Relaxed structures from a DFT study of an N dangling bond (backed by three Ga) near the interface of SiO2 on the polar faces of GaN

They can include metastable forms and reference structures, such as a clean host or a free molecule. Learned potentials proposed many of the starting structures, and made any amorphous part.

A reaction's end (Ga79H6N75O73Si33), relaxed in HSE06:
266
Lattice="11.4786 0 0 -0.4415 11.4701 0 0.483 -0.349 25.1699" pbc="T T T"
N 2.305 8.862 0.447
N 8.459 7.219 0.515
N 4.593 11.128 0.618
N 9.381 4.197 0.709
N 3.224 5.745 0.724
N 0.119 6.494 0.727
N 5.411 8.024 0.7
N 6.247 4.892 0.752
N 10.71 9.577 0.834
N 1.89 0.473 0.857
N 10.311 1.202 0.916
N 7.195 1.938 0.909
N 1.009 3.481 0.859
N 7.719 10.365 0.858
N 4.109 2.732 0.975
Ga 4.073 9.361 1.228
Ga 8.012 5.447 1.269
Ga 1.881 7.075 1.272
Ga 10.254 7.749 1.261
Ga 7.198 8.559 1.332
Ga 1.029 10.101 1.323
Ga 6.757 0.126 1.397
Ga 3.717 0.895 1.363
Ga 8.975 2.446 1.444
Ga 2.762 4.007 1.442
Ga 11.122 4.752 1.369
Ga 4.997 6.214 1.378
Ga 0.562 1.715 1.505
Ga 5.877 3.198 1.532
Ga 9.454 10.902 1.5
N 10.248 7.786 3.248
N 4.089 9.327 3.226
N 3.675 0.9 3.34
N 11.144 4.734 3.325
N 8.056 5.506 3.259
N 4.984 6.266 3.317
N 1.896 7.057 3.254
N 7.187 8.545 3.284
N 1.02 10.08 3.284
N 6.749 0.13 3.354
N 0.58 1.687 3.424
N 8.949 2.448 3.395
N 5.865 3.201 3.444
N 2.764 3.988 3.374
N 9.415 10.855 3.422
Ga 0.118 6.533 3.906
Ga 8.504 7.27 3.939
Ga 5.411 8.059 3.926
Ga 2.346 8.825 3.933
Ga 10.74 9.55 3.949
Ga 1.908 0.386 3.968
Ga 10.285 1.18 4.027
Ga 7.188 1.91 4.013
Ga 4.08 2.69 4.006
Ga 0.997 3.484 3.999
Ga 9.372 4.251 3.966
Ga 6.313 5.007 3.982
Ga 3.213 5.781 3.951
Ga 7.634 10.324 3.974
Ga 4.541 11.088 3.965
N 1.892 0.386 5.92
N 7.171 1.921 5.948
N 0.994 3.468 5.93
N 9.368 4.251 5.915
N 6.302 5.008 5.928
N 3.226 5.769 5.896
N 0.124 6.528 5.878
N 8.503 7.282 5.901
N 5.423 8.055 5.897
N 2.348 8.833 5.894
N 10.745 9.561 5.901
N 7.633 10.327 5.928
N 4.543 11.094 5.927
N 10.284 1.168 5.972
N 4.074 2.699 5.954
Ga 8.937 2.458 6.536
Ga 11.145 4.737 6.529
Ga 1.903 7.043 6.504
Ga 10.268 7.795 6.536
Ga 9.412 10.823 6.544
Ga 6.753 0.133 6.567
Ga 3.649 0.897 6.555
Ga 0.592 1.677 6.565
Ga 5.855 3.222 6.555
Ga 2.748 4 6.555
Ga 8.051 5.514 6.591
Ga 4.981 6.276 6.57
Ga 7.186 8.551 6.569
Ga 4.11 9.315 6.573
Ga 1.013 10.085 6.573
N 1.925 7.046 8.431
N 6.763 0.138 8.522
N 3.641 0.901 8.505
N 0.605 1.669 8.521
N 8.919 2.454 8.463
N 5.842 3.229 8.501
N 2.716 4.011 8.495
N 11.138 4.716 8.472
N 4.987 6.272 8.533
N 10.26 7.798 8.49
N 7.195 8.557 8.533
N 4.125 9.315 8.547
N 1.014 10.092 8.548
N 9.433 10.81 8.493
N 8.03 5.51 8.554
Ga 10.266 1.173 9.009
Ga 0.156 6.52 8.997
Ga 7.162 1.948 9.125
Ga 4.048 2.729 9.058
Ga 9.37 4.221 9.125
Ga 2.33 8.795 9.137
Ga 4.544 11.133 9.12
Ga 1.905 0.395 9.223
Ga 0.973 3.46 9.181
Ga 6.262 4.985 9.237
Ga 3.212 5.773 9.173
Ga 8.509 7.284 9.195
Ga 5.46 8.025 9.202
Ga 10.746 9.543 9.203
Ga 7.672 10.341 9.162
N 10.231 1.184 10.884
N 3.984 2.759 10.941
N 0.218 6.521 10.862
N 7.122 1.957 11.073
N 9.353 4.207 11.062
N 3.224 5.767 11.096
N 2.371 8.801 11.085
N 7.739 10.37 11.109
N 4.532 11.151 11.102
N 0.894 3.43 11.202
N 6.213 4.956 11.249
N 8.506 7.271 11.172
N 5.482 8.052 11.22
N 10.789 9.486 11.243
N 1.927 0.406 11.279
Ga 4.125 9.341 11.461
Ga 11.1 4.843 11.598
Ga 6.797 0.161 11.69
Ga 3.745 1.048 11.726
Ga 0.432 1.574 11.69
Ga 8.92 2.415 11.653
Ga 5.716 3.119 11.716
Ga 10.345 7.596 11.661
Ga 9.537 10.909 11.668
Ga 2.712 3.999 11.781
Ga 8.017 5.45 11.765
Ga 1.891 7.001 11.775
Ga 7.267 8.622 11.878
Ga 1.094 10.034 11.916
Ga 4.91 6.268 11.954
O 10.623 6.042 13.05
O 10.959 0.333 13.17
O 4.874 2.056 13.2
H 2.721 3.931 13.31
H 1.67 6.938 13.288
O 6.646 -0.15 13.431
O 8.949 1.997 13.416
O 8.184 5.305 13.554
O 7.397 8.955 13.668
O 1.481 9.768 13.66
O 4.784 6.383 13.779
Si 9.827 0.933 14.237
Si 9.602 5.578 14.239
Si 7.072 10.372 14.389
O 8.499 11.13 14.728
Si 4.949 2.422 14.805
O 6.052 3.628 14.883
O 3.149 8.066 14.924
Si 2.381 9.486 14.95
O 10.14 4.252 14.963
O 3.547 10.623 14.974
Si 3.924 6.663 15.116
O 3.501 2.91 15.328
O 2.813 5.476 15.309
O 9.614 6.821 15.275
O 10.584 1.681 15.452
O 5.412 1.194 15.732
O 0.975 3.499 15.682
O 6.109 10.252 15.699
Si 10.888 3.202 15.93
Si 2.485 4.019 15.925
O 7.369 5.825 16.035
Si 4.739 11.075 15.977
Si 6.773 4.301 16.17
O 1.52 9.56 16.301
Si 8.515 6.929 16.441
O 4.782 6.762 16.53
O 7.899 3.284 16.709
O 8.183 8.504 16.67
O 10.492 9.852 16.86
O 5.623 4.429 17.307
O 10.345 3.337 17.466
O 2.617 4.117 17.508
Si 0.485 9.577 17.51
Si 9.016 9.634 17.496
O 4.253 10.798 17.492
O 8.107 10.957 17.688
Si 5.269 5.921 17.851
O 9.112 6.449 17.864
Si 8.818 3.19 18.047
O 0.526 8.154 18.304
O 0.897 10.782 18.529
O 6.601 6.414 18.684
O 8.572 1.806 18.823
Si 2.747 4.856 18.917
O 4.062 5.809 18.913
Si 4.886 -0.193 19.026
Si 8.013 0.305 18.996
O 9.377 9.189 19.015
O 8.357 4.348 19.093
Si 8.133 5.955 19.059
O 6.426 0.257 19.161
O 1.459 5.789 19.213
O 3.998 1.14 19.283
Si 0.989 7.288 19.596
O 2.909 3.639 19.945
O 4.03 10.032 20.005
Si 1.196 -0.152 20.058
O 2.266 8.034 20.242
O 1.651 1.386 20.276
Si 3.13 2.084 20.282
O 8.159 11.077 20.34
O 8.6 6.611 20.45
Si 9.435 10.097 20.362
O 10.701 11.087 20.49
O 11.228 7.129 20.648
Si 2.872 9.362 20.938
O 1.686 10.452 21.045
Si 9.764 7.357 21.292
O 9.475 8.941 21.474
O 3.957 2.183 21.663
O 5.35 0.045 22.355
O 3.245 8.922 22.462
Si 4.829 1.484 22.809
O 9.647 6.758 22.818
O 5.728 8.967 23.427
O 4.934 4.502 23.504
O 1.136 7.651 23.527
O 9.794 2.243 23.625
O 6.035 2.256 23.574
O 8.367 4.42 23.648
O 11.06 4.609 23.553
O 2.338 5.048 23.571
O 1.122 1.182 23.748
O 6.974 6.574 23.665
O 7.789 -0.242 23.828
O 4.274 6.926 23.821
O 8.319 8.644 23.841
Si 2.306 8.701 23.785
Ga 5.604 10.707 23.794
O 9.908 10.658 23.846
Ga 0.775 5.903 23.937
Si 8.528 7.059 23.945
O 1.671 10.205 23.88
O 3.697 1.051 23.957
Ga 6.606 4.012 23.969
Ga 10.856 0.898 24.111
Si 9.796 3.779 24.055
Si 3.784 5.394 24.098
Si 5.738 7.566 24.101
Si 2.32 0.283 24.269
Si 8.445 10.174 24.261
H 1.502 3.076 25.007
H 11.136 9.35 24.989
H 7.65 1.552 25.055
H 4.67 2.397 25.13

A reaction's end (Ga79H6N75O73Si33), relaxed in HSE06:
266
Lattice="11.4786 0 0 -0.4415 11.4701 0 0.483 -0.349 25.1699" pbc="T T T"
N 2.305 8.856 0.441
N 8.451 7.224 0.515
N 4.59 11.128 0.613
N 9.387 4.209 0.684
N 6.243 4.89 0.734
N 3.201 5.741 0.706
N 0.101 6.501 0.727
N 5.4 8.017 0.69
N 1.879 0.476 0.841
N 10.704 9.576 0.833
N 10.319 1.205 0.903
N 7.198 1.942 0.903
N 1.008 3.491 0.885
N 7.715 10.367 0.855
N 4.108 2.736 0.976
Ga 4.07 9.366 1.23
Ga 8.017 5.44 1.265
Ga 1.866 7.082 1.282
Ga 10.238 7.758 1.288
Ga 7.19 8.565 1.336
Ga 1.021 10.117 1.317
Ga 6.755 0.132 1.396
Ga 3.703 0.9 1.357
Ga 8.987 2.452 1.43
Ga 2.696 3.965 1.439
Ga 11.17 4.699 1.362
Ga 4.994 6.206 1.383
Ga 0.575 1.786 1.478
Ga 5.871 3.195 1.53
Ga 9.457 10.917 1.497
N 1.89 7.056 3.249
N 4.086 9.327 3.222
N 3.672 0.9 3.335
N 11.124 4.754 3.344
N 8.047 5.509 3.251
N 4.978 6.268 3.31
N 10.241 7.792 3.256
N 7.181 8.547 3.282
N 1.018 10.078 3.278
N 6.746 0.132 3.351
N 0.574 1.674 3.428
N 8.949 2.453 3.384
N 5.867 3.202 3.44
N 2.783 3.993 3.393
N 9.409 10.858 3.418
Ga 0.108 6.532 3.915
Ga 8.496 7.269 3.94
Ga 5.406 8.06 3.926
Ga 2.341 8.827 3.931
Ga 10.737 9.559 3.949
Ga 1.9 0.391 3.963
Ga 10.289 1.185 4.021
Ga 7.192 1.914 4.008
Ga 4.08 2.692 4.006
Ga 0.993 3.485 3.961
Ga 9.368 4.255 3.965
Ga 6.309 5.006 3.981
Ga 3.209 5.776 3.954
Ga 7.631 10.327 3.972
Ga 4.536 11.093 3.962
N 1.893 0.385 5.92
N 7.17 1.922 5.944
N 0.992 3.47 5.914
N 9.36 4.252 5.917
N 6.298 5.01 5.926
N 3.224 5.775 5.899
N 0.122 6.535 5.885
N 8.499 7.283 5.901
N 5.42 8.056 5.895
N 2.346 8.834 5.891
N 10.742 9.564 5.9
N 7.63 10.328 5.926
N 4.541 11.094 5.925
N 10.278 1.17 5.971
N 4.076 2.697 5.957
Ga 8.935 2.459 6.535
Ga 2.742 3.999 6.543
Ga 11.145 4.735 6.519
Ga 1.901 7.045 6.506
Ga 10.265 7.798 6.536
Ga 9.41 10.827 6.542
Ga 6.752 0.135 6.563
Ga 3.646 0.898 6.553
Ga 0.591 1.683 6.551
Ga 5.854 3.222 6.553
Ga 8.047 5.515 6.592
Ga 4.978 6.277 6.572
Ga 7.183 8.553 6.568
Ga 4.107 9.316 6.57
Ga 1.011 10.088 6.57
N 1.924 7.048 8.433
N 6.762 0.14 8.52
N 3.64 0.902 8.505
N 0.604 1.67 8.514
N 8.918 2.456 8.463
N 5.842 3.231 8.501
N 2.715 4.013 8.489
N 11.136 4.717 8.467
N 4.986 6.273 8.534
N 10.258 7.8 8.491
N 7.193 8.558 8.533
N 4.124 9.315 8.547
N 1.012 10.092 8.547
N 9.431 10.811 8.493
N 8.028 5.512 8.555
Ga 10.267 1.175 9.004
Ga 0.154 6.52 8.994
Ga 7.162 1.949 9.124
Ga 4.046 2.731 9.053
Ga 9.369 4.223 9.122
Ga 2.329 8.797 9.137
Ga 4.544 11.134 9.117
Ga 1.903 0.397 9.215
Ga 0.973 3.462 9.172
Ga 6.261 4.986 9.237
Ga 3.211 5.772 9.171
Ga 8.507 7.285 9.195
Ga 5.458 8.026 9.201
Ga 10.745 9.545 9.201
Ga 7.671 10.343 9.16
N 10.232 1.185 10.882
N 3.985 2.761 10.939
N 0.218 6.522 10.861
N 7.122 1.957 11.073
N 9.352 4.208 11.062
N 3.225 5.767 11.096
N 2.37 8.802 11.085
N 7.739 10.37 11.109
N 4.532 11.151 11.101
N 0.894 3.432 11.198
N 8.506 7.272 11.174
N 5.481 8.052 11.223
N 10.79 9.488 11.243
N 1.926 0.406 11.277
N 6.214 4.957 11.252
Ga 4.125 9.341 11.459
Ga 11.1 4.844 11.594
Ga 6.797 0.162 11.69
Ga 3.742 1.048 11.716
Ga 0.434 1.577 11.682
Ga 8.92 2.416 11.651
Ga 5.716 3.12 11.713
Ga 10.345 7.599 11.657
Ga 9.537 10.91 11.665
Ga 2.712 3.999 11.779
Ga 8.018 5.451 11.767
Ga 1.89 7.001 11.772
Ga 7.268 8.624 11.878
Ga 1.094 10.034 11.916
Ga 4.91 6.268 11.955
O 10.628 6.04 13.053
O 10.957 0.33 13.169
O 4.879 2.063 13.201
H 2.717 3.933 13.31
H 1.675 6.938 13.287
O 6.646 -0.149 13.433
O 8.952 2 13.416
O 8.187 5.311 13.559
O 7.4 8.957 13.669
O 1.488 9.764 13.66
O 4.786 6.375 13.784
Si 9.829 0.934 14.236
Si 9.607 5.577 14.241
Si 7.075 10.374 14.389
O 8.499 11.133 14.733
Si 4.955 2.424 14.804
O 6.059 3.629 14.892
O 3.159 8.064 14.931
Si 2.386 9.482 14.95
O 10.143 4.251 14.968
O 3.548 10.624 14.98
Si 3.933 6.661 15.123
O 3.507 2.91 15.332
O 2.819 5.478 15.331
O 9.624 6.815 15.286
O 10.589 1.68 15.451
O 5.417 1.195 15.732
O 0.98 3.5 15.69
O 6.113 10.253 15.701
Si 10.892 3.2 15.931
Si 2.491 4.015 15.932
Si 4.744 11.077 15.976
O 7.378 5.819 16.051
Si 6.781 4.295 16.179
O 1.523 9.55 16.302
O 4.795 6.76 16.538
Si 8.525 6.924 16.451
O 7.905 3.276 16.719
O 8.188 8.498 16.677
O 10.496 9.846 16.867
O 5.633 4.425 17.319
O 10.352 3.334 17.47
O 2.624 4.098 17.52
Si 0.491 9.573 17.512
Si 9.02 9.628 17.501
O 4.259 10.805 17.494
O 8.116 10.954 17.694
Si 5.281 5.919 17.858
O 9.12 6.452 17.879
Si 8.828 3.186 18.054
O 0.531 8.152 18.313
O 0.908 10.778 18.529
O 6.609 6.408 18.702
O 8.585 1.803 18.833
Si 2.753 4.853 18.918
O 4.069 5.803 18.918
Si 4.898 -0.194 19.027
Si 8.024 0.302 19.002
O 9.378 9.182 19.022
O 8.369 4.344 19.101
Si 8.143 5.95 19.072
O 6.437 0.257 19.165
O 1.468 5.787 19.221
O 4.019 1.147 19.294
Si 0.999 7.288 19.602
O 2.906 3.646 19.968
O 4.038 10.03 20.002
Si 1.203 -0.155 20.056
O 2.276 8.032 20.249
O 1.656 1.386 20.261
Si 3.134 2.081 20.28
O 8.166 11.072 20.348
Si 9.442 10.093 20.366
O 8.614 6.598 20.47
O 10.709 11.082 20.486
O 11.242 7.122 20.663
Si 2.883 9.364 20.939
O 1.698 10.454 21.043
Si 9.778 7.356 21.302
O 9.488 8.938 21.479
O 3.933 2.191 21.682
O 5.351 0.035 22.338
O 3.259 8.924 22.462
Si 4.83 1.468 22.804
O 9.677 6.774 22.846
H 2.183 4.138 23.222
O 5.706 8.963 23.419
O 6.05 2.242 23.545
O 4.913 4.445 23.501
O 11.084 4.59 23.484
O 2.343 5.056 23.483
O 1.21 7.6 23.485
O 1.127 1.124 23.637
O 9.817 2.24 23.599
O 8.381 4.412 23.623
O 6.975 6.57 23.654
O 7.781 -0.243 23.819
O 4.279 6.9 23.784
O 8.297 8.649 23.831
Si 2.326 8.704 23.79
Ga 5.598 10.706 23.795
O 9.903 10.659 23.845
O 1.671 10.187 23.882
O 3.706 1.035 23.951
Si 9.811 3.768 24.042
Ga 6.627 3.981 23.968
Ga 0.625 5.968 23.982
Si 8.524 7.07 23.953
Ga 10.883 0.901 24.109
Si 3.849 5.389 24.141
Si 5.744 7.568 24.097
Si 2.313 0.281 24.256
Si 8.442 10.181 24.261
H 7.652 1.548 25.05
H 11.12 9.357 24.99
H 4.648 2.398 25.132
